Relaxed point defects in Sb8Se9S3 (P-1)

Each is one defect in a periodic cell, named by the atoms that it adds and removes. Nearby atoms may have rearranged, and its site needn't be the most stable one. Unless it was free, the lattice is the bulk crystal's, which may come from another functional.

One interstitial Co atom (CoS12Sb32Se36, charge +2, atomic moments summing to 2.8 μB), loosely relaxed in r2SCAN+rVV10:
81
Lattice="3.9864 -0.0752 11.9269 7.8904 11.5431 -0.0121 -7.9058 11.5371 0.0012" pbc="T T T"
Sb 3.042 9.714 0.197
Sb -0.798 21.21 0.248
Sb -4.82 9.541 0.282
Sb -0.815 9.546 0.288
Se -0.782 15.713 0.648
S 3.052 16.02 0.62
Se -0.821 4.282 0.705
S -4.684 15.828 0.765
S 1.082 10.843 1.357
S -6.715 10.86 1.367
Se -2.814 10.895 1.488
Se 5.042 10.987 1.453
Sb -2.849 6.125 1.707
Sb 5.081 6.803 1.74
Sb 1.228 17.743 1.725
Sb 1.122 6.237 1.8
Co -2.726 15.75 2.119
Se -0.857 8.014 2.47
Se 3.098 19.576 2.493
Se -0.806 19.791 2.532
Se 3.037 8.224 2.552
Se 0.794 13.636 3.318
Se 4.788 13.755 3.441
Se 0.792 2.14 3.45
Se -3.135 13.701 3.474
Sb -5.236 11.844 4.188
Sb 2.815 11.936 4.158
Se -1.336 16.59 4.228
Sb -1.181 11.73 4.299
Sb 6.647 11.871 4.255
Se -1.138 5.114 4.425
Se 2.777 16.63 4.447
Se 2.792 5.078 4.51
Se 0.832 9.964 5.303
Se 0.82 21.545 5.31
S -3.107 10.094 5.412
S 4.737 10.184 5.394
Sb 0.774 15.128 5.462
Sb 0.792 3.709 5.631
Sb 4.763 15.293 5.628
Sb -3.15 15.235 5.681
Sb -1.168 7.699 6.291
Sb 2.835 7.684 6.35
Sb 6.726 7.74 6.319
Sb 2.791 19.232 6.34
Se 2.806 1.445 6.534
S -1.138 12.87 6.472
S 6.735 12.891 6.499
Se 2.731 13.075 6.508
Se 4.814 6.32 7.536
Se 0.828 6.367 7.497
Se 0.77 17.89 7.456
Se 4.754 17.869 7.529
Sb 4.774 11.172 7.641
Sb -3.113 11.101 7.656
Sb 0.768 11.06 7.675
Sb 8.678 11.145 7.669
Se 6.715 9.322 8.436
Se -1.163 9.252 8.462
Se 2.811 9.329 8.46
Se 2.785 20.882 8.464
Se 1.191 14.92 9.417
Se 1.171 3.485 9.475
Se 5.128 15.006 9.474
Se 5.224 3.496 9.558
Sb 3.211 5.274 10.241
Sb 3.159 16.724 10.182
Sb 7.182 16.929 10.266
Se -0.828 12.043 10.373
Se 7.106 12.097 10.365
Sb -0.65 16.761 10.402
S 3.176 12.116 10.488
S 3.179 0.696 10.557
Se 5.17 7.152 11.329
Se 5.063 18.761 11.296
S 1.19 18.858 11.346
S 1.17 7.049 11.372
Sb 1.223 13.292 11.564
Sb 5.055 13.393 11.604
Sb 9.109 13.45 11.621
Sb 5.135 1.855 11.679

One interstitial Co atom (CoS12Sb32Se36, charge +4, atomic moments summing to 0.7 μB), relaxed in r2SCAN+rVV10:
81
Lattice="3.9864 -0.0752 11.9269 7.8904 11.5431 -0.0121 -7.9058 11.5371 0.0012" pbc="T T T"
Sb 2.896 9.722 0.193
Sb -0.971 21.258 0.222
Sb -4.985 9.52 0.258
Sb -0.971 9.485 0.282
S 2.886 16.017 0.636
Se -0.966 4.292 0.708
Se -1.184 15.627 0.894
S -4.732 15.708 0.905
S -6.887 10.822 1.372
S 0.925 10.819 1.359
Se -2.977 10.844 1.502
Se 4.898 10.997 1.463
Sb -3.033 6.073 1.707
Sb 1.063 17.758 1.737
Sb 0.916 6.227 1.816
Sb 4.909 6.881 1.792
Co -3.024 16.063 2.435
Se -1.019 8 2.49
Se 2.929 19.562 2.489
Se -0.953 19.793 2.544
Se 2.879 8.252 2.576
Se 1.024 2.121 3.283
Se 0.953 13.633 3.287
Se -2.954 13.8 3.418
Se 4.942 13.803 3.379
Sb 3.024 11.965 4.139
Sb -0.956 11.744 4.242
Sb -4.961 11.85 4.188
Sb 6.865 11.949 4.181
Se -1.277 16.632 4.175
Se 3.204 5.055 4.252
Se -0.969 5.102 4.409
Se 2.905 16.644 4.434
Se 1.003 10.029 5.276
Se 0.972 21.597 5.291
S -2.968 10.087 5.365
S 4.949 10.281 5.36
Sb 0.96 15.1 5.43
Sb 0.95 3.547 5.459
Sb 4.926 15.272 5.598
Sb -2.945 15.268 5.716
Sb -0.989 7.624 6.256
Sb 3.041 7.729 6.331
Sb 6.888 7.716 6.332
Sb 2.94 19.179 6.309
S -0.982 12.846 6.436
S 6.998 13.126 6.353
Se 2.969 1.452 6.531
Se 2.86 13.168 6.474
Se 1.07 6.354 7.422
Se 4.955 6.302 7.535
Se 0.919 17.888 7.498
Se 4.92 17.876 7.533
Sb -2.932 11.047 7.625
Sb 0.877 11.128 7.643
Sb 4.945 11.122 7.65
Sb 8.931 11.144 7.659
Se -0.977 9.241 8.42
Se 6.866 9.334 8.431
Se 2.992 9.374 8.418
Se 2.929 20.868 8.441
Se 1.011 3.487 9.471
Se 1.008 14.889 9.477
Se 5.093 3.494 9.608
Se 4.894 15.029 9.599
Sb 3.022 5.296 10.244
Sb 6.951 16.915 10.272
Se -0.99 12.009 10.381
Se 6.914 12.105 10.388
Sb 2.895 16.667 10.38
S 2.995 12.094 10.504
S 10.895 12.205 10.535
Sb -0.806 16.689 10.533
Se 4.882 18.734 11.298
S 1.021 7.034 11.387
Se 5.031 7.147 11.351
S 0.998 18.821 11.387
Sb 1.047 13.253 11.646
Sb 8.949 13.468 11.613
Sb 4.974 1.791 11.672
Sb 4.877 13.287 11.659
